Relaxed structures from a DFT study of interstitial H in amorphous In-Ga-Zn oxide (In:Ga:Zn = 2:2:1)

They can include metastable forms and reference structures, such as a clean host or a free molecule. Learned potentials proposed many of the starting structures, and made any amorphous part.

A periodic cell (Ga28HIn28O98Zn14, charge +1), relaxed in r2SCAN:
169
Lattice="12.8972 0 0 0 12.8972 0 0 0 12.8972" pbc="T T T"
O 9.478 2.304 0.075
O 10.347 4.943 0.112
O 9.15 7.847 0.265
Zn 1.001 12.391 0.288
Ga 8.095 3.533 0.416
O 7.12 10.238 0.543
Ga 11.567 3.653 0.668
Ga 10.567 6.71 0.714
O 2.152 0.909 0.774
In 5.461 1.396 0.806
O 11.704 10.52 0.851
O 4.976 12.239 0.91
O 0.206 4.738 1.072
O 12.153 7.557 1.094
Ga 10.054 11.283 1.061
Ga 8.153 8.907 1.333
Ga 4.416 4.533 1.464
O 1.849 8.582 1.466
O 6.071 5.428 1.745
In 3.309 11.238 1.708
Zn 6.812 11.783 1.7
Zn 0.108 9.445 1.776
O 7.28 0.807 1.896
O 4.275 2.762 1.863
O 2.945 5.543 1.929
O 1.233 11.236 2.008
O 4.468 9.457 2.077
O 10.149 12.8 2.077
In 9.448 1.868 2.226
O 8.363 3.66 2.245
O 9.292 10.057 2.242
O 11.295 2.907 2.284
Zn 2.613 1.789 2.41
Ga 1.353 4.774 2.496
O 10.398 6.282 2.634
O 6.95 8.205 2.551
In 3.094 7.604 2.738
H 7.117 1.02 2.877
Ga 12.067 7.041 2.891
O 1.42 3.087 3.153
Ga 6.346 6.511 3.198
Ga 5.862 9.557 3.343
O 12.715 0.509 3.405
Zn 9.118 5.067 3.398
O 0.649 6.139 3.544
O 12.149 8.866 3.467
O 6.552 11.249 3.537
O 2.996 12.781 3.474
Ga 1.195 12.254 3.571
Ga 11.021 12.801 3.696
O 4.65 6.771 3.816
Zn 10.326 9.659 3.836
In 12.454 2.587 4.05
O 10.327 1.529 4.327
O 7.149 1.348 4.363
O 7.689 6.264 4.391
O 2.337 8.556 4.384
O 5.734 4.236 4.709
O 10.528 11.415 4.71
O 6.007 8.871 5.041
Zn 7.373 12.266 5.01
Ga 5.794 2.433 5.056
O 9.922 8.27 5.082
In 0.466 9.25 5.109
O 0.94 11.272 5.065
O 9.016 4.118 5.213
O 11.932 4.364 5.287
O 4.122 1.787 5.433
O 2.466 4.554 5.35
In 7.944 8.208 5.446
In 4.171 5.625 5.538
In 3.878 12.603 5.506
O 4.157 10.533 5.64
In 8.787 2.043 5.658
In 0.702 5.571 5.665
O 0.602 2.1 5.815
Ga 3.296 8.957 5.901
Zn 2.419 2.682 5.987
O 12.849 7.461 6.01
In 7.205 4.964 6.157
Ga 5.936 10.327 6.334
O 7.902 10.265 6.294
Ga 10.471 4.45 6.363
O 5.89 12.278 6.396
O 8.643 0.136 6.506
O 3.91 7.44 6.675
O 6.756 2.524 6.754
In 11.031 7.922 6.818
O 11.877 10.076 6.822
In 10.426 11.834 6.752
O 1.76 9.37 6.954
O 7.41 7.015 7.11
In 0.857 11.538 7.139
O 2.552 12.751 7.128
O 5.337 5.195 7.244
Zn 12.275 1.969 7.261
O 10.247 2.796 7.304
O 10.384 5.974 7.343
O 12.124 0.024 7.609
O 1.392 5.968 7.669
Zn 5.51 7.359 7.79
In 7.047 0.426 7.958
O 8.19 4.645 8.046
Ga 1.378 7.816 7.968
O 5.89 9.467 7.996
O 3.006 2.906 8.05
In 5.128 3.311 8.07
Ga 8.797 6.48 8.311
O 9.576 8.321 8.301
In 8.185 9.973 8.407
O 9.911 11.182 8.636
O 5.272 1.25 8.841
Ga 9.063 3.214 8.779
O 12.566 8.044 8.772
In 3.221 0.749 8.866
O 0.038 2.743 8.912
In 1.614 4.308 8.923
In 11.566 9.946 8.954
O 0.503 11.124 9.227
O 7.079 11.64 9.258
O 8.079 1.799 9.418
O 2.46 8.44 9.42
Zn 5.288 10.68 9.355
O 5.39 7.359 9.744
O 3.679 11.664 9.816
In 12.705 0.285 9.861
O 3.192 5.578 9.93
O 5.495 3.693 10.085
O 8.325 6.542 10.135
O 10.054 4.022 10.155
O 0.01 4.966 10.234
O 1.764 0.822 10.294
O 10.977 1.391 10.251
Ga 11.778 3.222 10.321
Ga 3.623 7.336 10.335
In 2.113 10.362 10.412
O 7.94 9.261 10.508
In 12.576 7.073 10.586
Ga 6.932 7.691 10.633
In 6.287 1.865 10.746
O 11.073 9.537 10.888
Ga 4.113 4.403 10.998
Ga 9.474 5.403 11.286
Zn 9.575 8.441 11.287
O 10.707 6.826 11.356
O 5.451 10.599 11.408
In 9.41 0.835 11.473
O 2.61 3.447 11.477
In 7.524 11.171 11.469
O 7.359 0.349 11.719
O 4.489 0.979 11.704
O 0.751 9.322 11.672
O 1.306 6.665 11.815
Ga 4.293 12.023 11.787
O 12.675 12.174 11.752
Zn 2.495 1.579 11.926
O 3.615 8.288 11.959
Ga 12.152 10.443 11.997
O 12.436 3.017 12.054
In 1.037 4.619 12.101
O 7.887 5.061 12.287
O 9.494 11.704 12.253
O 6.426 7.633 12.412
O 2.74 11.227 12.43
O 4.671 5.158 12.566
Ga 1.885 8.169 12.627
O 6.496 2.845 12.69
Zn 5.228 9.186 12.844
Ga 6.358 5.881 12.854

A periodic cell (Ga28HIn28O98Zn14, charge +1), relaxed in HSE06:
169
Lattice="12.8972 0 0 0 12.8972 0 0 0 12.8972" pbc="T T T"
O 9.486 2.292 0.072
O 10.378 4.962 0.098
O 9.152 7.854 0.268
Zn 1.008 12.367 0.304
Ga 8.1 3.509 0.409
O 7.138 10.255 0.54
Ga 11.6 3.68 0.665
Ga 10.541 6.706 0.749
O 2.164 0.89 0.777
In 5.461 1.416 0.805
O 11.73 10.543 0.844
O 4.984 12.266 0.918
O 0.246 4.738 1.045
O 12.118 7.556 1.116
Ga 10.076 11.286 1.071
Ga 8.16 8.925 1.332
Ga 4.416 4.555 1.46
O 1.825 8.526 1.463
In 3.326 11.283 1.721
Zn 6.813 11.804 1.699
O 4.28 2.78 1.844
O 6.073 5.444 1.753
Zn 0.105 9.433 1.778
O 7.274 0.832 1.889
O 2.957 5.562 1.947
O 1.256 11.225 2.021
O 4.452 9.485 2.091
O 10.155 12.803 2.09
In 9.498 1.882 2.212
O 8.392 3.647 2.228
O 9.315 10.056 2.236
O 11.341 2.901 2.266
Zn 2.604 1.821 2.38
Ga 1.357 4.796 2.487
O 6.941 8.219 2.533
O 10.383 6.277 2.652
In 3.107 7.634 2.737
H 7.123 1.049 2.862
Ga 12.047 7.05 2.91
O 1.428 3.112 3.154
Ga 6.335 6.538 3.199
Ga 5.866 9.572 3.334
O 12.724 0.499 3.429
Zn 9.086 5.067 3.407
O 0.609 6.116 3.548
O 12.145 8.873 3.478
O 6.564 11.25 3.528
O 2.997 12.751 3.496
Ga 1.197 12.233 3.585
Ga 11.023 12.817 3.709
O 4.642 6.777 3.817
Zn 10.326 9.68 3.857
In 12.476 2.591 4.047
O 10.323 1.548 4.312
O 7.142 1.362 4.367
O 7.666 6.268 4.394
O 2.33 8.537 4.394
O 5.719 4.231 4.721
O 10.534 11.44 4.73
O 6.01 8.885 5.027
Zn 7.349 12.293 5.001
Ga 5.783 2.431 5.069
O 9.887 8.292 5.091
In 0.466 9.229 5.12
O 0.931 11.248 5.074
O 8.998 4.117 5.221
O 11.938 4.339 5.318
O 4.116 1.768 5.425
O 2.453 4.578 5.391
In 4.169 5.623 5.536
In 7.924 8.205 5.465
In 3.873 12.591 5.518
In 8.781 2.044 5.647
In 0.682 5.582 5.663
O 4.151 10.526 5.667
O 0.606 2.088 5.803
Ga 3.293 8.947 5.902
Zn 2.422 2.689 5.972
O 12.783 7.446 5.966
In 7.187 4.958 6.158
O 7.887 10.249 6.313
Ga 5.934 10.322 6.342
Ga 10.458 4.448 6.363
O 5.886 12.271 6.392
O 8.642 0.147 6.505
O 3.92 7.433 6.662
O 6.735 2.521 6.756
In 11.002 7.928 6.809
O 11.876 10.07 6.833
In 10.424 11.839 6.762
O 1.751 9.341 6.952
O 7.393 7 7.102
In 0.848 11.535 7.133
O 2.553 12.728 7.137
O 5.322 5.173 7.239
Zn 12.28 1.962 7.251
O 10.232 2.796 7.294
O 10.369 5.978 7.331
O 12.125 0.014 7.613
O 1.372 5.991 7.669
Zn 5.503 7.362 7.796
In 7.045 0.422 7.952
O 8.188 4.643 8.027
Ga 1.392 7.826 8.005
O 5.882 9.466 8
O 3.006 2.911 8.056
In 5.125 3.302 8.076
Ga 8.783 6.474 8.302
O 9.553 8.309 8.287
In 8.188 9.971 8.407
O 9.919 11.157 8.621
O 5.263 1.235 8.832
Ga 9.052 3.215 8.764
O 12.573 8.051 8.78
In 3.225 0.736 8.859
O 0.034 2.745 8.899
In 1.61 4.312 8.878
In 11.584 9.95 8.952
O 0.515 11.128 9.22
O 7.088 11.635 9.245
O 8.051 1.812 9.378
O 2.477 8.449 9.438
Zn 5.299 10.687 9.361
O 5.383 7.357 9.751
O 3.678 11.659 9.83
In 12.723 0.284 9.863
O 3.166 5.563 9.969
O 5.469 3.66 10.086
O 10.05 4.009 10.147
O 8.296 6.514 10.121
O 0.028 4.943 10.204
O 1.772 0.843 10.276
O 10.991 1.369 10.266
Ga 11.774 3.205 10.31
Ga 3.623 7.324 10.347
In 2.118 10.376 10.418
In 12.536 7.007 10.534
O 7.942 9.257 10.506
Ga 6.935 7.685 10.625
In 6.298 1.848 10.732
O 11.082 9.564 10.88
Ga 4.115 4.39 11.017
Ga 9.469 5.397 11.277
O 10.679 6.825 11.298
Zn 9.591 8.457 11.291
O 5.465 10.607 11.415
In 9.442 0.816 11.497
In 7.536 11.166 11.467
O 2.645 3.454 11.589
O 7.402 0.339 11.665
O 4.512 0.972 11.705
O 0.784 9.377 11.695
O 12.695 12.182 11.743
O 1.236 6.681 11.797
Ga 4.307 12.024 11.796
Zn 2.51 1.568 11.926
O 12.437 3.041 12.038
O 3.604 8.247 11.979
Ga 12.165 10.455 11.99
In 1.048 4.627 12.071
O 7.906 5.056 12.308
O 9.501 11.703 12.271
O 6.43 7.629 12.402
O 2.769 11.23 12.447
O 4.705 5.156 12.567
Ga 1.862 8.162 12.616
O 6.518 2.818 12.666
Zn 5.221 9.176 12.825
Ga 6.381 5.886 12.867

A periodic cell (Ga28In28O98Zn14), relaxed in r2SCAN:
168
Lattice="12.8972 0 0 0 12.8972 0 0 0 12.8972" pbc="T T T"
O 9.476 2.326 0.149
O 10.238 4.969 0.172
Ga 8.052 3.548 0.349
O 9.213 7.912 0.365
Zn 0.925 12.456 0.366
O 7.129 10.181 0.548
O 1.984 1.052 0.734
Ga 11.281 3.51 0.746
Ga 10.627 6.727 0.749
In 5.378 1.336 0.76
O 11.805 10.715 0.864
O 4.757 12.085 0.878
O 12.884 4.668 1.141
O 12.213 7.631 1.125
Ga 10.118 11.461 1.102
Ga 4.269 4.502 1.225
O 1.975 8.71 1.447
Ga 8.253 8.992 1.471
In 3.211 10.729 1.465
O 7.111 0.632 1.6
O 5.906 5.371 1.64
O 4.166 2.763 1.708
O 2.828 5.548 1.722
Zn 6.628 11.707 1.705
Zn 0.111 9.498 1.768
O 4.583 9.193 2.007
O 1.33 11.285 2.067
O 10.086 0.079 2.172
O 8.171 3.695 2.199
O 9.411 10.209 2.233
In 8.743 1.671 2.328
Zn 2.559 1.803 2.414
Ga 1.267 4.801 2.438
O 10.916 3.058 2.523
O 10.525 6.252 2.661
In 3.135 7.479 2.745
Ga 12.129 7.104 2.932
O 7.291 8.398 2.901
O 1.379 3.152 3.144
O 12.781 0.553 3.226
Zn 9.653 4.611 3.208
Ga 5.874 9.492 3.346
Ga 6.22 5.587 3.411
O 0.79 6.249 3.503
O 12.204 8.931 3.475
O 6.414 11.244 3.571
Ga 1.286 12.354 3.608
Ga 11.102 0.017 3.708
O 2.942 0.245 3.7
O 4.62 6.492 3.829
Zn 10.358 9.739 3.852
In 12.46 2.604 4.07
O 7.552 1.36 4.271
O 2.5 8.611 4.353
O 5.912 4.096 4.504
O 7.563 6.182 4.454
O 10.578 11.483 4.672
O 10.771 1.437 4.841
Ga 6.075 2.339 4.98
O 9.827 8.315 4.982
Zn 7.518 12.194 4.955
In 7.791 8.167 5.14
O 5.709 8.882 5.09
In 0.582 9.268 5.087
O 0.943 11.317 5.058
O 9.15 4.087 5.152
O 11.976 4.431 5.246
O 2.489 4.559 5.374
In 0.734 5.6 5.646
In 3.936 12.752 5.558
O 4.39 1.939 5.669
In 4.087 5.731 5.695
In 9.011 2.029 5.764
O 0.68 2.155 5.812
O 12.812 7.471 5.878
Ga 3.433 9.001 5.901
O 4.081 10.693 5.907
Zn 2.483 2.695 6.028
O 7.842 10.257 6.114
In 7.321 4.94 6.156
Ga 10.534 4.514 6.349
Ga 5.924 10.417 6.288
O 5.989 12.384 6.299
O 8.725 0.108 6.542
In 10.99 7.995 6.642
O 6.957 2.559 6.678
In 10.565 11.907 6.712
O 3.908 7.494 6.826
O 11.917 10.073 6.782
O 1.797 9.342 6.924
O 5.415 5.077 7.114
O 7.461 7.119 7.07
In 0.94 11.525 7.141
O 2.539 12.866 7.128
Zn 12.343 1.992 7.235
O 10.425 6.058 7.287
O 10.325 2.905 7.376
O 12.221 0.052 7.631
O 1.396 5.992 7.65
Zn 5.636 7.518 7.756
In 7.137 0.423 7.945
In 5.115 3.182 7.894
O 8.251 4.742 8.04
Ga 1.439 7.832 7.999
O 5.955 9.546 7.968
O 2.983 2.921 8.075
Ga 8.851 6.583 8.26
O 9.667 8.404 8.261
In 8.214 10.004 8.281
O 9.947 11.198 8.551
O 5.302 1.199 8.766
Ga 9.074 3.296 8.788
O 12.636 8.042 8.812
In 3.236 0.75 8.898
O 0.027 2.769 8.929
In 1.576 4.328 8.949
In 11.527 9.875 8.913
O 0.495 11.082 9.197
O 7.131 11.635 9.211
Zn 5.327 10.732 9.344
O 8.068 1.883 9.363
O 2.513 8.462 9.436
O 5.461 7.387 9.71
In 12.699 0.266 9.829
O 3.181 5.643 9.84
O 3.68 11.653 9.8
O 5.402 3.639 9.945
O 8.428 6.611 10.106
O 10.967 1.386 10.236
O 10.045 4.048 10.2
O 1.747 0.83 10.277
Ga 11.749 3.207 10.337
O 12.875 4.963 10.288
Ga 3.703 7.355 10.316
In 2.078 10.348 10.385
O 7.999 9.296 10.488
In 12.62 7.093 10.635
Ga 7.008 7.72 10.601
In 6.266 1.885 10.691
Ga 4.048 4.397 10.855
O 11.036 9.619 10.891
Ga 9.489 5.453 11.307
O 2.523 3.497 11.421
Zn 9.596 8.49 11.394
O 5.478 10.598 11.391
O 7.389 0.351 11.546
In 9.412 0.888 11.489
O 10.757 6.858 11.463
In 7.563 11.175 11.475
O 4.458 0.944 11.677
O 0.711 9.232 11.666
O 12.729 12.171 11.712
Ga 4.258 11.977 11.791
Zn 2.458 1.608 11.899
O 1.292 6.587 11.919
O 3.648 8.254 11.969
Ga 12.171 10.461 11.987
O 12.273 2.991 12.126
In 0.894 4.547 12.196
O 7.836 5.045 12.179
O 2.651 11.164 12.323
O 9.513 11.79 12.302
O 4.641 5.178 12.397
O 6.487 7.597 12.367
O 6.458 2.824 12.63
Ga 1.907 8.119 12.625
Ga 6.326 5.858 12.794
Zn 5.353 9.138 12.809

A periodic cell (Ga28In28O98Zn14), relaxed in HSE06:
168
Lattice="12.8972 0 0 0 12.8972 0 0 0 12.8972" pbc="T T T"
O 9.481 2.307 0.134
O 10.268 4.985 0.152
Ga 8.066 3.52 0.324
O 9.204 7.917 0.351
O 7.139 10.195 0.543
Zn 0.674 12.507 0.571
In 5.353 1.354 0.733
Ga 11.331 3.551 0.74
O 1.918 0.994 0.761
Ga 10.603 6.736 0.756
O 11.884 10.833 0.871
O 4.73 12.097 0.881
O 0.032 4.684 1.104
O 12.171 7.665 1.134
Ga 10.139 11.478 1.1
Ga 4.255 4.512 1.215
O 1.978 8.696 1.448
In 3.189 10.744 1.437
Ga 8.262 9.008 1.461
O 7.061 0.637 1.58
O 5.902 5.36 1.649
O 4.145 2.764 1.675
Zn 6.579 11.712 1.697
O 2.842 5.574 1.751
Zn 0.109 9.499 1.779
O 4.568 9.218 2.027
O 1.346 11.256 2.133
O 10.056 0.081 2.193
O 8.204 3.655 2.171
O 9.477 10.185 2.194
In 8.684 1.636 2.31
Zn 2.544 1.799 2.403
Ga 1.27 4.821 2.431
O 10.992 3.097 2.509
O 10.51 6.251 2.655
In 3.171 7.513 2.744
Ga 12.103 7.116 2.929
O 7.305 8.42 2.89
O 1.383 3.17 3.135
O 12.774 0.517 3.192
Zn 9.68 4.572 3.189
Ga 5.887 9.502 3.34
Ga 6.197 5.572 3.423
O 0.726 6.225 3.512
O 12.205 8.934 3.487
O 6.44 11.242 3.563
Ga 11.091 0.036 3.717
O 2.922 0.257 3.741
Ga 1.286 12.345 3.656
O 4.604 6.475 3.846
Zn 10.362 9.762 3.863
In 12.482 2.605 4.062
O 7.563 1.347 4.27
O 2.477 8.556 4.385
O 5.952 4.061 4.482
O 7.528 6.186 4.464
O 10.587 11.505 4.692
O 10.779 1.466 4.824
Ga 6.083 2.321 4.988
O 9.803 8.339 4.982
Zn 7.525 12.188 4.966
O 9.155 4.088 5.145
In 7.781 8.158 5.135
O 5.734 8.887 5.078
In 0.574 9.257 5.101
O 0.926 11.3 5.091
O 12.008 4.383 5.322
O 2.465 4.59 5.406
In 0.711 5.63 5.641
In 3.933 12.749 5.574
O 4.395 1.924 5.661
In 4.061 5.755 5.714
In 9.019 2.032 5.755
O 0.708 2.077 5.766
O 12.771 7.482 5.884
Ga 3.414 9.006 5.911
O 4.088 10.683 5.863
Zn 2.486 2.708 5.997
In 7.312 4.93 6.141
O 7.84 10.263 6.122
Ga 5.926 10.415 6.276
O 5.986 12.378 6.296
Ga 10.524 4.51 6.358
O 8.741 0.12 6.547
In 10.953 8.009 6.633
O 6.959 2.537 6.675
In 10.568 11.906 6.73
O 3.932 7.511 6.823
O 11.907 10.064 6.806
O 1.79 9.339 6.937
O 5.401 5.031 7.07
O 7.452 7.123 7.065
Zn 12.384 1.977 7.212
In 0.935 11.52 7.161
O 2.556 12.822 7.152
O 10.403 6.07 7.267
O 10.296 2.905 7.369
O 12.228 0.042 7.647
O 1.403 6.029 7.636
Zn 5.647 7.561 7.762
In 7.14 0.432 7.93
In 5.104 3.17 7.894
O 8.243 4.745 8.015
Ga 1.429 7.85 8.029
O 5.953 9.569 7.962
O 2.975 2.931 8.062
Ga 8.836 6.583 8.248
O 9.654 8.408 8.257
In 8.215 10.015 8.271
O 9.954 11.183 8.548
O 5.293 1.19 8.753
Ga 9.06 3.303 8.774
In 3.236 0.744 8.9
O 0.009 2.836 8.872
In 1.569 4.353 8.888
O 12.644 8.051 8.855
In 11.524 9.866 8.926
O 0.502 11.073 9.213
O 7.147 11.645 9.187
O 8.047 1.899 9.339
Zn 5.343 10.763 9.341
O 2.526 8.45 9.452
O 5.46 7.386 9.71
In 12.704 0.249 9.842
O 3.677 11.656 9.799
O 5.372 3.602 9.943
O 3.158 5.603 9.883
O 8.415 6.596 10.093
O 1.73 0.889 10.239
O 10.991 1.385 10.239
O 10.05 4.053 10.18
Ga 11.756 3.213 10.314
O 0.018 4.965 10.276
Ga 3.707 7.322 10.322
In 2.094 10.335 10.384
O 7.998 9.295 10.486
In 12.617 7.066 10.643
Ga 7.012 7.714 10.599
In 6.272 1.864 10.675
Ga 4.043 4.356 10.886
O 11.04 9.67 10.911
Ga 9.494 5.455 11.295
O 10.747 6.87 11.428
Zn 9.612 8.508 11.386
O 5.51 10.609 11.383
O 7.427 0.344 11.498
In 9.437 0.887 11.487
In 7.581 11.175 11.472
O 2.58 3.466 11.581
O 4.458 0.923 11.674
O 0.723 9.248 11.677
O 12.749 12.203 11.724
Ga 4.269 11.96 11.789
Zn 2.409 1.546 11.927
O 1.266 6.6 11.936
O 3.66 8.204 11.976
Ga 12.212 10.487 11.981
O 12.281 3.017 12.103
In 0.927 4.546 12.169
O 7.856 5.043 12.197
O 2.719 11.072 12.296
O 9.521 11.805 12.313
O 4.67 5.172 12.398
O 6.492 7.585 12.361
O 6.473 2.802 12.6
Ga 1.917 8.125 12.621
Ga 6.343 5.852 12.811
Zn 5.357 9.132 12.782

A periodic cell (Ga28HIn28O98Zn14, charge +1), relaxed in r2SCAN:
169
Lattice="12.8972 0 0 0 12.8972 0 0 0 12.8972" pbc="T T T"
O 9.419 2.341 0.037
O 10.379 5.024 0.169
Ga 8.001 3.508 0.403
O 9.28 7.906 0.414
Zn 0.89 12.444 0.43
O 7.171 10.234 0.544
Ga 11.588 3.69 0.618
O 2.005 0.999 0.798
In 5.378 1.324 0.787
O 11.823 10.653 0.797
Ga 10.675 6.73 0.902
O 4.839 12.129 0.909
O 0.19 4.782 0.991
Ga 10.143 11.407 0.974
Ga 4.291 4.447 1.082
O 12.243 7.587 1.323
O 1.985 8.736 1.458
Ga 8.253 8.996 1.459
In 3.222 10.782 1.51
O 5.93 5.292 1.666
O 2.915 5.533 1.669
Zn 6.715 11.737 1.709
O 7.195 0.766 1.842
O 4.221 2.756 1.767
Zn 0.099 9.45 1.753
O 10.222 0.012 2.01
O 4.588 9.253 1.987
O 1.326 11.298 2.101
In 9.472 1.936 2.202
O 11.324 2.929 2.227
O 8.323 3.685 2.236
O 9.39 10.255 2.188
Zn 2.599 1.803 2.444
Ga 1.353 4.793 2.369
H 7.091 0.967 2.825
O 10.526 6.255 2.787
In 2.983 7.42 2.786
O 7.263 8.426 2.886
O 1.429 3.173 3.149
Ga 12.103 7.171 3.222
O 12.753 0.507 3.349
Ga 5.851 9.533 3.33
Zn 9.134 5.093 3.405
Ga 6.043 5.578 3.446
O 0.925 6.248 3.449
O 12.154 9.108 3.471
O 6.406 11.279 3.562
Ga 11.054 12.842 3.649
O 2.959 0.217 3.742
Ga 1.294 12.338 3.657
Zn 10.294 9.783 3.822
O 4.511 6.512 3.908
In 12.485 2.582 3.998
O 7.223 1.284 4.345
O 10.371 1.575 4.292
O 7.555 6.118 4.327
O 2.415 8.631 4.365
O 5.79 4.138 4.616
O 10.477 11.522 4.705
O 9.718 8.332 4.905
Zn 7.434 12.166 5.02
Ga 5.903 2.356 5.061
In 7.71 8.15 5.114
O 5.672 8.902 5.074
In 0.484 9.28 5.128
O 0.959 11.314 5.116
O 9.046 4.112 5.203
O 11.961 4.328 5.24
O 12.449 7.322 5.331
O 2.416 4.468 5.526
In 0.687 5.582 5.555
In 3.917 12.713 5.617
In 8.85 2.024 5.653
O 4.274 1.919 5.783
O 0.587 2.01 5.769
In 3.993 5.689 5.769
Ga 3.377 8.976 5.89
O 4.031 10.657 6.022
Zn 2.375 2.578 6.096
In 7.256 4.938 6.208
O 7.799 10.24 6.159
Ga 10.508 4.45 6.331
Ga 5.881 10.367 6.362
O 5.936 12.329 6.396
O 8.696 0.136 6.537
In 10.874 7.946 6.553
O 6.883 2.575 6.725
O 11.836 9.959 6.726
In 10.492 11.857 6.742
O 3.879 7.497 6.849
O 1.712 9.293 6.904
O 7.442 7.042 7.023
O 2.519 0.026 7.18
Zn 12.269 1.965 7.225
O 5.362 5.118 7.196
In 0.94 11.58 7.159
O 10.264 2.814 7.301
O 10.412 6.009 7.258
O 1.368 6.106 7.514
O 12.161 0.017 7.626
Zn 5.609 7.436 7.802
In 5.088 3.189 7.938
In 7.119 0.413 7.972
O 5.956 9.479 8.031
O 2.966 2.936 8.133
O 8.245 4.689 8.068
Ga 1.531 7.866 8.076
O 9.633 8.34 8.234
Ga 8.844 6.521 8.279
In 8.191 9.95 8.316
O 9.934 11.134 8.569
O 5.305 1.2 8.815
O 12.896 2.897 8.784
Ga 9.1 3.251 8.797
In 1.557 4.418 8.77
O 12.687 8.03 8.785
In 11.532 9.81 8.87
In 3.236 0.77 8.964
O 0.504 11.076 9.184
O 7.134 11.626 9.242
Zn 5.317 10.708 9.37
O 8.129 1.821 9.452
O 2.609 8.485 9.46
O 5.473 7.309 9.761
O 3.679 11.672 9.814
In 12.697 0.246 9.853
O 3.151 5.593 9.875
O 5.475 3.639 9.959
O 8.401 6.551 10.119
O 11.013 1.42 10.214
O 10.093 4.061 10.176
O 0.087 5.024 10.214
O 1.705 0.971 10.29
Ga 11.813 3.256 10.269
Ga 3.72 7.314 10.382
In 2.105 10.37 10.405
O 8.022 9.267 10.499
In 12.627 7.129 10.637
Ga 7.024 7.693 10.633
In 6.252 1.858 10.732
Ga 4.141 4.407 10.874
O 11.087 9.574 10.857
Ga 9.534 5.448 11.338
In 9.373 0.91 11.391
O 10.758 6.877 11.379
Zn 9.626 8.482 11.422
O 5.488 10.589 11.4
In 7.574 11.168 11.455
O 0.76 9.246 11.649
O 7.332 0.347 11.69
O 4.444 0.936 11.687
O 12.796 12.158 11.711
O 2.83 3.508 11.836
Ga 4.297 11.976 11.818
O 1.356 6.669 11.861
Ga 12.213 10.449 11.933
Zn 2.446 1.598 11.966
O 12.461 3.051 11.999
O 3.7 8.258 11.996
In 1.109 4.616 12.057
O 9.547 11.783 12.175
O 7.909 5.054 12.287
O 4.755 5.301 12.353
O 6.575 7.656 12.432
O 2.706 11.157 12.358
Ga 1.962 8.165 12.638
O 6.396 2.837 12.679
Ga 6.415 5.921 12.879
Zn 5.359 9.152 12.851
